Relaxed structures from a DFT study of these cases:
- the reaction Hf(OCH3)3* + Cl* + CH3OH(g) → Hf(OCH3)4* + HCl(g) at a top Hf atom (originally bonded to 4 O and 3 Cl) on chlorinated monoclinic HfO2(-111), with 9.2 Cl per nm²
- the reaction Hf(OCH3)4* → Hf vacancy + Hf(OCH3)4(g) at a top Hf atom (originally bonded to 4 O and 3 Cl) on chlorinated monoclinic HfO2(-111), with 9.2 Cl per nm²
- the reaction Hf* + 4 Cl* → Hf vacancy + HfCl4(g) at a top Hf atom (originally bonded to 4 O and 3 Cl) on chlorinated monoclinic HfO2(-111), with 9.2 Cl per nm²
- the reaction Hf* + 4 Cl* + 4 CH3OH(g) → Hf vacancy + Hf(OCH3)4(g) + 4 HCl(g) at a top Hf atom (originally bonded to 4 O and 3 Cl) on chlorinated monoclinic HfO2(-111), with 9.2 Cl per nm²
- a top Hf atom (originally bonded to 4 O and 3 Cl) carrying 3 OCH3 (the surface has 3 Cl fewer) on chlorinated monoclinic HfO2(-111), with 9.2 Cl per nm²
- a top Hf atom (originally bonded to 4 O and 3 Cl) carrying 4 OCH3 (the surface has 4 Cl fewer) on chlorinated monoclinic HfO2(-111), with 9.2 Cl per nm²

They can include metastable forms and reference structures, such as a clean host or a free molecule. Learned potentials proposed many of the starting structures, and made any amorphous part.

A slab (C4Cl20H12Hf36O64), relaxed in r2SCAN+rVV10 with the first 42 atoms held:
136
Lattice="11.8704 0 0 -4.9449 11.0328 0 0 0 30" pbc="T T F"
Cl 4.511 2.11 6
Cl -1.092 5.788 6.001
Cl 5.171 9.465 6
Cl -0.351 2.509 6.469
Cl 5.913 6.187 6.468
Cl 0.31 9.863 6.469
Cl 7.944 3.608 6.684
Cl 2.34 7.286 6.684
Cl -3.265 10.963 6.684
Cl 7.888 0.628 6.99
Cl 2.283 4.305 6.99
Cl -3.322 7.982 6.99
O 10.39 0.469 8.192
Hf 9.594 2.335 8.177
O 4.785 4.146 8.191
Hf 3.989 6.012 8.177
O -0.821 7.824 8.192
Hf -1.616 9.69 8.177
Hf 3.752 2.41 8.281
Hf -1.853 6.087 8.281
Hf 4.413 9.765 8.281
O 4.139 0.48 8.472
O -1.466 4.158 8.473
O 4.799 7.835 8.473
Hf 6.124 0.074 8.667
Hf 0.519 3.752 8.666
Hf 6.784 7.429 8.666
O 1.78 2.051 8.759
O 8.045 5.729 8.76
O 2.44 9.406 8.759
Hf 0.452 0.42 8.874
Hf 6.717 4.098 8.874
Hf 1.112 7.775 8.874
O 5.896 2.092 9.122
O 0.29 5.77 9.121
O 6.556 9.447 9.121
O -0.585 2.196 9.509
O 5.681 5.873 9.509
O 0.076 9.551 9.509
O 8.383 2.891 9.671
O 2.777 6.569 9.671
O -2.828 10.246 9.671
O 3.757 2.939 10.4
O -1.827 6.593 10.382
O 4.415 10.275 10.352
O 6.597 0.194 10.735
O 7.299 7.541 10.731
O 1.022 3.882 10.767
O 0.226 0.291 10.986
O 6.485 3.954 10.992
O 0.879 7.647 10.976
Hf 6.139 9.347 11.205
Hf 5.418 2.047 11.288
Hf -0.148 5.712 11.281
O -1.411 4.067 11.442
O 4.871 7.767 11.41
O 4.184 0.405 11.475
Hf -0.281 2.314 11.635
Hf 0.36 9.655 11.638
Hf 8.53 3.471 11.668
Hf 5.992 5.989 11.68
Hf 2.94 7.21 11.679
Hf -2.692 10.836 11.686
Hf 8.356 0.048 11.9
O 9.672 1.651 11.871
O 4.058 5.396 11.886
O -1.552 9.037 11.857
Hf 2.825 3.776 11.992
Hf -2.791 7.393 11.97
O 1.757 1.847 12.304
O 8.057 5.462 12.257
O 2.359 9.195 12.291
O 7.223 1.898 12.504
O 1.678 5.666 12.509
O -3.994 9.271 12.474
O 5.093 10.109 12.78
O 4.5 2.839 12.913
O -1.126 6.464 12.872
O 6.111 6.437 13.637
O -0.152 2.906 13.669
O 0.487 10.236 13.711
O 8.862 3.512 13.777
O 3.381 7.5 13.831
O -2.393 10.953 13.775
O -3.224 7.336 14.088
O 3.06 10.98 14.053
O 2.44 3.75 14.15
O 0.193 0.176 14.372
Hf 1.556 1.73 14.407
Hf 7.738 5.367 14.404
O 0.801 7.473 14.381
Hf 7.743 1.969 14.541
Hf 2.117 9.019 14.513
O 6.481 3.684 14.593
Hf 2.258 5.837 14.554
Hf -3.655 9.343 14.561
Hf 5.22 10.598 14.646
Hf -1.151 7.022 14.931
O -1.607 8.946 14.892
O 9.702 1.494 15.018
Hf 4.495 3.404 15.016
O 4.177 5.366 15.042
O 6.323 8.867 15.139
Hf -1.397 3.405 15.164
O -2.198 5.276 15.207
Hf -0.811 10.761 15.151
O 3.399 1.648 15.276
Hf 5.036 7.215 15.577
O 3.902 9.352 15.794
Cl 0.447 5.078 16.072
O 6.838 6.151 16.076
Cl 5.996 1.351 16.193
O 2.704 7.137 16.164
Cl 0.296 2.147 16.649
Cl 0.826 9.489 16.681
Cl -2.938 10.444 16.805
Cl 8.571 3.101 16.909
H 3.535 11.03 16.989
C 3.991 10.038 17.061
Cl 4.204 3.709 17.445
H 8.336 5.599 17.39
C 7.355 6.056 17.417
Cl -1.478 7.281 17.363
H 5.047 10.124 17.351
C 2.325 6.94 17.533
O 5.056 7.472 17.48
H 1.241 6.931 17.627
H 7.459 7.056 17.827
H 3.479 9.475 17.833
H 2.744 6.001 17.9
H 6.677 5.451 18.017
H 2.706 7.755 18.14
C 5.144 7.477 18.872
H 6.113 7.861 19.205
H 5.013 6.467 19.271
H 4.368 8.114 19.312

A slab (C4Cl20H12Hf36O64), relaxed in r2SCAN+rVV10 with the first 42 atoms held:
136
Lattice="11.8704 0 0 -4.9449 11.0328 0 0 0 30" pbc="T T F"
Cl 4.511 2.11 6
Cl -1.092 5.788 6.001
Cl 5.171 9.465 6
Cl -0.351 2.509 6.469
Cl 5.913 6.187 6.468
Cl 0.31 9.863 6.469
Cl 7.944 3.608 6.684
Cl 2.34 7.286 6.684
Cl -3.265 10.963 6.684
Cl 7.888 0.628 6.99
Cl 2.283 4.305 6.99
Cl -3.322 7.982 6.99
O 10.39 0.469 8.192
Hf 9.594 2.335 8.177
O 4.785 4.146 8.191
Hf 3.989 6.012 8.177
O -0.821 7.824 8.192
Hf -1.616 9.69 8.177
Hf 3.752 2.41 8.281
Hf -1.853 6.087 8.281
Hf 4.413 9.765 8.281
O 4.139 0.48 8.472
O -1.466 4.158 8.473
O 4.799 7.835 8.473
Hf 6.124 0.074 8.667
Hf 0.519 3.752 8.666
Hf 6.784 7.429 8.666
O 1.78 2.051 8.759
O 8.045 5.729 8.76
O 2.44 9.406 8.759
Hf 0.452 0.42 8.874
Hf 6.717 4.098 8.874
Hf 1.112 7.775 8.874
O 5.896 2.092 9.122
O 0.29 5.77 9.121
O 6.556 9.447 9.121
O -0.585 2.196 9.509
O 5.681 5.873 9.509
O 0.076 9.551 9.509
O 8.383 2.891 9.671
O 2.777 6.569 9.671
O -2.828 10.246 9.671
O 4.415 10.274 10.347
O 3.753 2.94 10.402
O -1.827 6.587 10.391
O 6.597 0.196 10.733
O 7.3 7.537 10.73
O 1.022 3.885 10.771
O 0.225 0.288 10.988
O 6.487 3.957 10.99
O 0.879 7.642 10.977
Hf 6.138 9.343 11.204
Hf 5.415 2.05 11.283
Hf -0.147 5.713 11.291
O -1.409 4.069 11.449
O 4.868 7.766 11.416
O 4.184 0.406 11.476
Hf -0.279 2.314 11.635
Hf 0.356 9.655 11.628
Hf 8.53 3.474 11.67
Hf 5.995 5.99 11.676
Hf 2.938 7.196 11.685
Hf -2.693 10.831 11.686
O -1.551 9.033 11.844
Hf 8.358 0.057 11.889
O 9.67 1.655 11.859
O 4.061 5.394 11.871
Hf 2.819 3.782 12
Hf -2.79 7.388 11.98
O 1.763 1.842 12.298
O 8.056 5.46 12.263
O 2.358 9.189 12.285
O 7.219 1.907 12.506
O 1.681 5.663 12.531
O -3.993 9.258 12.474
O 5.087 10.113 12.769
O 4.508 2.856 12.908
O -1.117 6.476 12.889
O 6.127 6.455 13.634
O -0.14 2.904 13.661
O 0.485 10.223 13.701
O 8.855 3.513 13.782
O 3.368 7.492 13.847
O -2.399 10.927 13.765
O 3.047 10.989 14.031
O -3.232 7.321 14.105
O 2.424 3.742 14.158
O 0.194 0.164 14.378
Hf 1.56 1.714 14.4
Hf 7.741 5.364 14.417
O 0.826 7.449 14.449
Hf 7.753 1.963 14.54
Hf 2.112 9.031 14.477
O 6.501 3.669 14.648
Hf 2.266 5.821 14.608
Hf -3.653 9.335 14.561
Hf 5.215 10.589 14.637
O -1.6 8.93 14.871
O 9.719 1.489 14.959
Hf 4.493 3.383 14.996
O 4.206 5.337 14.978
Hf -1.155 7.007 14.959
O 6.314 8.855 15.09
O 3.427 1.616 15.205
Hf -1.379 3.398 15.167
O -2.195 5.253 15.196
Hf -0.809 10.739 15.15
Hf 5.049 7.208 15.525
O 3.848 9.366 15.757
O 6.753 6.046 16.109
Cl 6.008 1.346 16.226
Cl 0.429 5.13 16.156
O 2.857 7.03 16.257
Cl 0.339 2.159 16.63
Cl 0.801 9.433 16.679
Cl -2.904 10.472 16.79
Cl 8.751 2.993 16.981
C 3.908 10.102 16.994
H 3.193 10.925 16.986
H 4.924 10.512 17.14
H 6.658 4.357 17.307
Cl -1.768 7.252 17.341
Cl 3.907 3.607 17.376
C 6.852 5.42 17.409
O 5.247 7.741 17.401
C 2.504 6.874 17.643
H 7.853 5.586 17.804
H 1.442 7.078 17.777
H 7.286 7.953 17.788
H 3.722 9.438 17.831
H 2.73 5.86 17.972
H 6.098 5.84 18.065
H 3.092 7.567 18.24
C 6.304 8.234 18.184
H 6.274 9.329 18.233
H 6.227 7.854 19.208

A slab (C4Cl20H12Hf36O64), relaxed in r2SCAN+rVV10 with the first 42 atoms held:
136
Lattice="11.8704 0 0 -4.9449 11.0328 0 0 0 30" pbc="T T F"
Cl 4.511 2.11 6
Cl -1.092 5.788 6.001
Cl 5.171 9.465 6
Cl -0.351 2.509 6.469
Cl 5.913 6.187 6.468
Cl 0.31 9.863 6.469
Cl 7.944 3.608 6.684
Cl 2.34 7.286 6.684
Cl -3.265 10.963 6.684
Cl 7.888 0.628 6.99
Cl 2.283 4.305 6.99
Cl -3.322 7.982 6.99
O 10.39 0.469 8.192
Hf 9.594 2.335 8.177
O 4.785 4.146 8.191
Hf 3.989 6.012 8.177
O -0.821 7.824 8.192
Hf -1.616 9.69 8.177
Hf 3.752 2.41 8.281
Hf -1.853 6.087 8.281
Hf 4.413 9.765 8.281
O 4.139 0.48 8.472
O -1.466 4.158 8.473
O 4.799 7.835 8.473
Hf 6.124 0.074 8.667
Hf 0.519 3.752 8.666
Hf 6.784 7.429 8.666
O 1.78 2.051 8.759
O 8.045 5.729 8.76
O 2.44 9.406 8.759
Hf 0.452 0.42 8.874
Hf 6.717 4.098 8.874
Hf 1.112 7.775 8.874
O 5.896 2.092 9.122
O 0.29 5.77 9.121
O 6.556 9.447 9.121
O -0.585 2.196 9.509
O 5.681 5.873 9.509
O 0.076 9.551 9.509
O 8.383 2.891 9.671
O 2.777 6.569 9.671
O -2.828 10.246 9.671
O 4.403 10.294 10.332
O 3.751 2.919 10.407
O -1.818 6.594 10.36
O 6.575 0.203 10.743
O 7.278 7.529 10.712
O 1.035 3.867 10.765
O 0.234 0.304 10.984
O 6.487 3.951 10.986
O 0.881 7.644 10.983
Hf -0.118 5.702 11.244
Hf 6.122 9.358 11.206
Hf 5.413 2.045 11.288
O -1.391 4.078 11.438
O 4.869 7.771 11.442
O 4.182 0.395 11.554
Hf -0.272 2.309 11.639
Hf 8.544 3.483 11.655
Hf 5.984 5.971 11.663
Hf 2.934 7.205 11.693
Hf 0.362 9.661 11.676
Hf -2.705 10.801 11.734
Hf 8.357 0.074 11.881
O 9.677 1.683 11.862
O 4.047 5.392 11.85
Hf -2.838 7.415 11.898
O -1.548 9.018 11.885
Hf 2.832 3.774 12.01
O 8.081 5.467 12.223
O 1.779 1.807 12.336
O 2.371 9.209 12.279
O -4.014 9.268 12.428
O 7.241 1.921 12.506
O 1.673 5.643 12.514
O 5.094 10.208 12.732
O -1.122 6.487 12.822
O 4.523 2.883 12.9
O 6.118 6.326 13.619
O -0.146 2.917 13.676
O 8.911 3.558 13.79
O 3.359 7.469 13.842
O 0.438 10.099 13.791
O -2.426 10.798 13.915
O -3.193 7.362 13.99
O 3.069 10.988 14.036
O 2.417 3.739 14.178
O 0.175 0.167 14.39
Hf 1.57 1.697 14.41
Hf 7.754 5.356 14.377
O 0.825 7.432 14.355
Hf 7.781 1.977 14.54
Hf 2.12 9.032 14.504
O 6.523 3.672 14.62
Hf 2.263 5.809 14.594
Hf -3.755 9.28 14.644
Hf 5.199 10.581 14.633
Hf -1.149 7.043 14.728
O 6.143 8.734 14.72
O 9.724 1.515 15.049
Hf 4.529 3.371 15.009
O 4.203 5.326 14.984
O 3.448 1.613 15.163
Hf -1.371 3.424 15.181
O -2.163 5.373 15.249
O -1.764 8.845 15.383
Hf -0.839 10.691 15.367
Hf 5.043 7.183 15.542
O 3.888 9.352 15.804
O 6.948 6.227 16.042
Cl 6.097 1.254 16.17
Cl 0.345 5.248 16.179
O 2.785 7.003 16.231
Cl 0.429 2.216 16.631
Cl 0.931 9.276 16.688
Cl 8.612 3.184 16.919
Cl -4.26 9.722 17.001
H 3.473 11.016 17.005
C 3.936 10.029 17.086
H 8.542 5.802 17.289
Cl 4.325 3.673 17.42
C 7.533 6.202 17.357
O 5.161 7.517 17.43
H 4.981 10.115 17.403
C 2.501 6.818 17.621
Cl 3.496 0.031 17.664
H 7.571 7.215 17.744
H 1.426 6.795 17.787
H 3.392 9.458 17.829
H 6.94 5.557 18.003
H 2.95 5.888 17.974
H 2.905 7.646 18.191
C 5.334 7.635 18.81
H 6.267 8.156 19.042
H 5.347 6.649 19.284
H 4.518 8.21 19.262

A slab (C4Cl20H12Hf36O64), relaxed in r2SCAN+rVV10 with the first 42 atoms held:
136
Lattice="11.8704 0 0 -4.9449 11.0328 0 0 0 30" pbc="T T F"
Cl 4.511 2.11 6
Cl -1.092 5.788 6.001
Cl 5.171 9.465 6
Cl -0.351 2.509 6.469
Cl 5.913 6.187 6.468
Cl 0.31 9.863 6.469
Cl 7.944 3.608 6.684
Cl 2.34 7.286 6.684
Cl -3.265 10.963 6.684
Cl 7.888 0.628 6.99
Cl 2.283 4.305 6.99
Cl -3.322 7.982 6.99
O 10.39 0.469 8.192
Hf 9.594 2.335 8.177
O 4.785 4.146 8.191
Hf 3.989 6.012 8.177
O -0.821 7.824 8.192
Hf -1.616 9.69 8.177
Hf 3.752 2.41 8.281
Hf -1.853 6.087 8.281
Hf 4.413 9.765 8.281
O 4.139 0.48 8.472
O -1.466 4.158 8.473
O 4.799 7.835 8.473
Hf 6.124 0.074 8.667
Hf 0.519 3.752 8.666
Hf 6.784 7.429 8.666
O 1.78 2.051 8.759
O 8.045 5.729 8.76
O 2.44 9.406 8.759
Hf 0.452 0.42 8.874
Hf 6.717 4.098 8.874
Hf 1.112 7.775 8.874
O 5.896 2.092 9.122
O 0.29 5.77 9.121
O 6.556 9.447 9.121
O -0.585 2.196 9.509
O 5.681 5.873 9.509
O 0.076 9.551 9.509
O 8.383 2.891 9.671
O 2.777 6.569 9.671
O -2.828 10.246 9.671
O 3.757 2.931 10.391
O -1.838 6.601 10.379
O 4.427 10.28 10.367
O 6.612 0.197 10.74
O 7.301 7.551 10.739
O 1.013 3.866 10.751
O 0.231 0.291 10.986
O 6.492 3.965 10.992
O 0.879 7.651 10.982
Hf 6.138 9.357 11.22
Hf 5.426 2.05 11.286
Hf -0.156 5.707 11.272
O -1.415 4.071 11.448
O 4.868 7.773 11.407
O 4.189 0.409 11.459
Hf -0.283 2.313 11.631
Hf 0.378 9.658 11.641
Hf 8.523 3.481 11.675
Hf 5.983 6.008 11.693
Hf 2.932 7.195 11.67
Hf -2.681 10.838 11.675
Hf 8.37 0.055 11.916
O 9.671 1.663 11.873
O 4.065 5.38 11.865
O -1.547 9.044 11.853
Hf 2.822 3.766 11.976
Hf -2.789 7.403 11.969
O 1.753 1.841 12.301
O 8.036 5.481 12.285
O 2.407 9.195 12.28
O 7.226 1.914 12.51
O 1.648 5.618 12.474
O -3.989 9.277 12.512
O 5.148 10.141 12.82
O 4.504 2.851 12.901
O -1.139 6.466 12.866
O -0.165 2.875 13.68
O 6.111 6.547 13.666
O 3.31 7.347 13.729
O 0.543 10.274 13.66
O 8.875 3.516 13.786
O -2.362 10.961 13.765
O 2.419 3.734 14.134
O -3.211 7.377 14.115
O 3.07 11.021 14.065
O 0.228 0.132 14.441
Hf 1.567 1.722 14.402
Hf 7.744 5.403 14.428
O 0.799 7.465 14.358
Hf 2.197 5.801 14.522
Hf 2.224 8.983 14.477
Hf 7.738 1.996 14.553
O 6.481 3.726 14.571
Hf -3.531 9.379 14.574
Hf 5.19 10.636 14.708
Hf -1.122 7.041 14.921
O -1.529 8.982 14.852
Hf 4.5 3.414 15.004
O 4.134 5.355 15.037
O 9.685 1.505 15.098
Hf -0.712 10.806 15.116
O 3.443 1.664 15.204
Hf -1.395 3.423 15.177
O -2.187 5.299 15.189
O 4.08 9.114 15.391
Hf 4.945 7.172 15.573
O 6.56 9.011 15.722
Cl 0.415 5.098 16.115
O 6.844 6.177 16.079
O 2.671 7.146 16.102
Cl 6.004 1.434 16.232
Cl 0.948 9.562 16.617
Cl 0.356 2.181 16.653
Cl -2.648 10.557 16.83
Cl 8.576 3.186 16.915
H 6.585 10.744 16.919
C 6.349 9.674 17.009
Cl -1.503 7.364 17.338
H 5.322 9.515 17.328
Cl 4.088 3.707 17.425
H 8.347 5.676 17.409
C 7.344 6.084 17.422
C 2.272 7.058 17.476
O 4.952 7.268 17.488
H 1.187 7.069 17.553
H 7.024 9.261 17.754
H 2.669 6.14 17.91
H 7.394 7.081 17.853
H 6.686 5.444 18.009
H 2.661 7.918 18.013
C 4.954 7.241 18.882
H 4.627 6.262 19.244
H 5.954 7.434 19.282
H 4.279 8.002 19.288

A slab (C4Cl20H12Hf36O64), relaxed in r2SCAN+rVV10 with the first 42 atoms held:
136
Lattice="11.8704 0 0 -4.9449 11.0328 0 0 0 30" pbc="T T F"
Cl 4.511 2.11 6
Cl -1.092 5.788 6.001
Cl 5.171 9.465 6
Cl -0.351 2.509 6.469
Cl 5.913 6.187 6.468
Cl 0.31 9.863 6.469
Cl 7.944 3.608 6.684
Cl 2.34 7.286 6.684
Cl -3.265 10.963 6.684
Cl 7.888 0.628 6.99
Cl 2.283 4.305 6.99
Cl -3.322 7.982 6.99
O 10.39 0.469 8.192
Hf 9.594 2.335 8.177
O 4.785 4.146 8.191
Hf 3.989 6.012 8.177
O -0.821 7.824 8.192
Hf -1.616 9.69 8.177
Hf 3.752 2.41 8.281
Hf -1.853 6.087 8.281
Hf 4.413 9.765 8.281
O 4.139 0.48 8.472
O -1.466 4.158 8.473
O 4.799 7.835 8.473
Hf 6.124 0.074 8.667
Hf 0.519 3.752 8.666
Hf 6.784 7.429 8.666
O 1.78 2.051 8.759
O 8.045 5.729 8.76
O 2.44 9.406 8.759
Hf 0.452 0.42 8.874
Hf 6.717 4.098 8.874
Hf 1.112 7.775 8.874
O 5.896 2.092 9.122
O 0.29 5.77 9.121
O 6.556 9.447 9.121
O -0.585 2.196 9.509
O 5.681 5.873 9.509
O 0.076 9.551 9.509
O 8.383 2.891 9.671
O 2.777 6.569 9.671
O -2.828 10.246 9.671
O 3.769 2.911 10.345
O -1.884 6.577 10.415
O 4.448 10.283 10.389
O 6.624 0.192 10.735
O 0.982 3.85 10.726
O 7.288 7.543 10.76
O 0.233 0.275 10.997
O 6.498 3.984 10.961
O 0.882 7.649 10.992
Hf 5.473 2.003 11.228
Hf -0.194 5.702 11.258
Hf 6.114 9.381 11.28
O 4.861 7.762 11.433
O 4.216 0.403 11.506
O -1.412 4.089 11.565
Hf 5.971 5.971 11.565
Hf -0.277 2.293 11.656
Hf 8.508 3.483 11.732
Hf 2.916 7.194 11.705
Hf 0.398 9.645 11.652
Hf -2.674 10.809 11.688
O 4.059 5.373 11.828
O -1.555 9.031 11.812
Hf 8.391 0.102 11.944
O 9.663 1.702 11.857
Hf 2.786 3.766 11.886
Hf -2.805 7.433 12.032
O 1.789 1.812 12.274
O 2.474 9.208 12.261
O 7.927 5.503 12.403
O 1.582 5.57 12.429
O 7.233 1.986 12.46
O -3.962 9.264 12.573
O 4.513 2.896 12.764
O -1.081 6.582 12.9
O 5.175 10.198 12.892
O -0.199 2.621 13.687
O 3.024 7.219 13.747
O 0.482 9.962 13.653
O -2.305 10.932 13.806
O 8.023 0.076 14.017
O 8.851 3.579 13.954
O 2.533 3.718 13.991
Cl 5.742 6.699 14.042
O -3.222 7.336 14.191
Hf 1.52 1.648 14.398
Hf 1.896 5.668 14.496
Hf 2.27 9.017 14.459
O 0.255 0.058 14.624
O 6.426 3.86 14.646
Hf 7.79 5.361 14.575
O 5.637 1.388 14.705
Hf 7.597 1.983 14.716
Hf 4.524 3.131 14.714
Hf -3.428 9.358 14.715
O 0.067 5.033 14.883
Hf 5.104 10.666 14.851
Hf -1.01 6.933 14.956
O 0.96 7.454 15.065
O -1.457 8.897 15.076
Hf -0.633 10.885 15.134
Hf -1.293 3.487 15.277
O 9.629 1.555 15.364
O 3.325 1.698 15.417
O 3.888 9.264 15.514
O -2.292 5.362 15.554
Cl 3.506 5.038 16.317
Cl 6.585 8.88 16.279
Cl 0.734 2.579 16.576
O 7.434 5.607 16.666
Cl 1.16 10.08 16.655
Cl -2.539 10.553 16.936
Cl 7.154 2.294 17.103
O -0.888 6.638 17.108
H 5.612 6.444 17.175
O 9.998 3.664 17.305
C 6.304 5.69 17.541
H 5.831 4.711 17.6
Hf 9.24 5.71 17.72
H 10.215 1.651 17.758
H 0.873 7.455 17.803
C -0.176 7.4 18.093
H -0.595 8.404 18.157
C 10.126 2.606 18.273
O -3.177 7.434 18.35
H 6.638 5.979 18.542
H 9.244 2.588 18.904
H -0.861 2.777 18.887
H -0.258 6.908 19.066
H 7.36 8.789 19.12
C -3.558 8.312 19.369
H -2.808 9.097 19.497
Cl 9.232 5.008 20.012
H 8.207 7.762 20.311

A slab (C4Cl20H12Hf36O64), relaxed in r2SCAN+rVV10 with the first 42 atoms held:
136
Lattice="11.8704 0 0 -4.9449 11.0328 0 0 0 30" pbc="T T F"
Cl 4.511 2.11 6
Cl -1.092 5.788 6.001
Cl 5.171 9.465 6
Cl -0.351 2.509 6.469
Cl 5.913 6.187 6.468
Cl 0.31 9.863 6.469
Cl 7.944 3.608 6.684
Cl 2.34 7.286 6.684
Cl -3.265 10.963 6.684
Cl 7.888 0.628 6.99
Cl 2.283 4.305 6.99
Cl -3.322 7.982 6.99
O 10.39 0.469 8.192
Hf 9.594 2.335 8.177
O 4.785 4.146 8.191
Hf 3.989 6.012 8.177
O -0.821 7.824 8.192
Hf -1.616 9.69 8.177
Hf 3.752 2.41 8.281
Hf -1.853 6.087 8.281
Hf 4.413 9.765 8.281
O 4.139 0.48 8.472
O -1.466 4.158 8.473
O 4.799 7.835 8.473
Hf 6.124 0.074 8.667
Hf 0.519 3.752 8.666
Hf 6.784 7.429 8.666
O 1.78 2.051 8.759
O 8.045 5.729 8.76
O 2.44 9.406 8.759
Hf 0.452 0.42 8.874
Hf 6.717 4.098 8.874
Hf 1.112 7.775 8.874
O 5.896 2.092 9.122
O 0.29 5.77 9.121
O 6.556 9.447 9.121
O -0.585 2.196 9.509
O 5.681 5.873 9.509
O 0.076 9.551 9.509
O 8.383 2.891 9.671
O 2.777 6.569 9.671
O -2.828 10.246 9.671
O 3.766 2.922 10.349
O -1.881 6.581 10.423
O 4.452 10.284 10.381
O 6.621 0.193 10.732
O 0.987 3.859 10.725
O 7.289 7.541 10.762
O 0.236 0.273 10.999
O 6.502 3.99 10.962
O 0.879 7.641 10.995
Hf 5.465 2.011 11.232
Hf -0.192 5.704 11.272
Hf 6.113 9.372 11.275
O 4.851 7.762 11.413
O 4.214 0.407 11.5
O -1.41 4.085 11.548
Hf -0.272 2.292 11.643
Hf 5.973 5.973 11.568
Hf 0.402 9.644 11.644
Hf 8.514 3.484 11.724
Hf 2.913 7.191 11.713
Hf -2.672 10.812 11.685
O 4.054 5.38 11.838
O -1.553 9.033 11.812
Hf 8.39 0.097 11.934
O 9.672 1.698 11.862
Hf 2.783 3.774 11.901
Hf -2.794 7.426 12.04
O 2.474 9.202 12.249
O 1.79 1.825 12.271
O 7.239 1.986 12.446
O 7.945 5.505 12.407
O 1.565 5.563 12.468
O -3.956 9.255 12.577
O 4.507 2.913 12.767
O -1.094 6.558 12.93
O 5.166 10.179 12.88
O 0.492 9.973 13.636
O -0.175 2.665 13.674
O 3.001 7.223 13.76
O -2.31 10.963 13.792
O 8.874 3.574 13.928
O 8.008 0.062 13.998
O 2.534 3.73 14.025
Cl 5.786 6.743 13.998
O -3.202 7.32 14.231
Hf 1.537 1.664 14.4
Hf 1.893 5.678 14.54
Hf 2.252 9.018 14.462
O 0.249 0.083 14.574
O 5.631 1.389 14.636
O 6.457 3.869 14.585
Hf 7.829 5.36 14.572
Hf 7.586 1.975 14.681
Hf 4.543 3.152 14.725
Hf -3.44 9.377 14.696
Hf 5.098 10.645 14.833
O 0.07 5.062 15.023
Hf -1.06 6.949 15.012
O -1.461 8.941 14.995
O 0.927 7.462 15.103
Hf -0.632 10.9 15.101
Hf -1.296 3.437 15.232
O 9.614 1.527 15.318
O 3.339 1.716 15.425
O 3.863 9.269 15.518
O -2.28 5.278 15.634
Cl 3.688 5.134 16.271
Cl 6.558 8.95 16.275
Cl 0.692 2.541 16.595
Cl 1.134 10.086 16.647
Cl -2.592 10.585 16.894
Cl 7.164 5.815 16.971
Cl 7.002 2.277 17.05
O -1.46 7.13 17.12
O 9.819 3.385 17.227
H 9.789 1.396 17.781
Hf -2.196 5.344 17.904
H -1.017 8.977 17.939
C -0.84 7.928 18.144
C 9.924 2.376 18.238
H 0.229 7.722 18.173
H -0.968 2.438 18.717
O -0.467 5.082 18.669
H 1.52 5.605 18.659
H 9.137 2.528 18.977
H -1.279 7.68 19.116
C 0.802 5.016 19.24
H 1.16 3.982 19.261
O 8.698 5.477 19.55
H 6.79 4.787 19.913
H 6.995 6.545 20.009
C 7.472 5.584 20.223
H 0.782 5.401 20.265
H 7.638 5.507 21.301
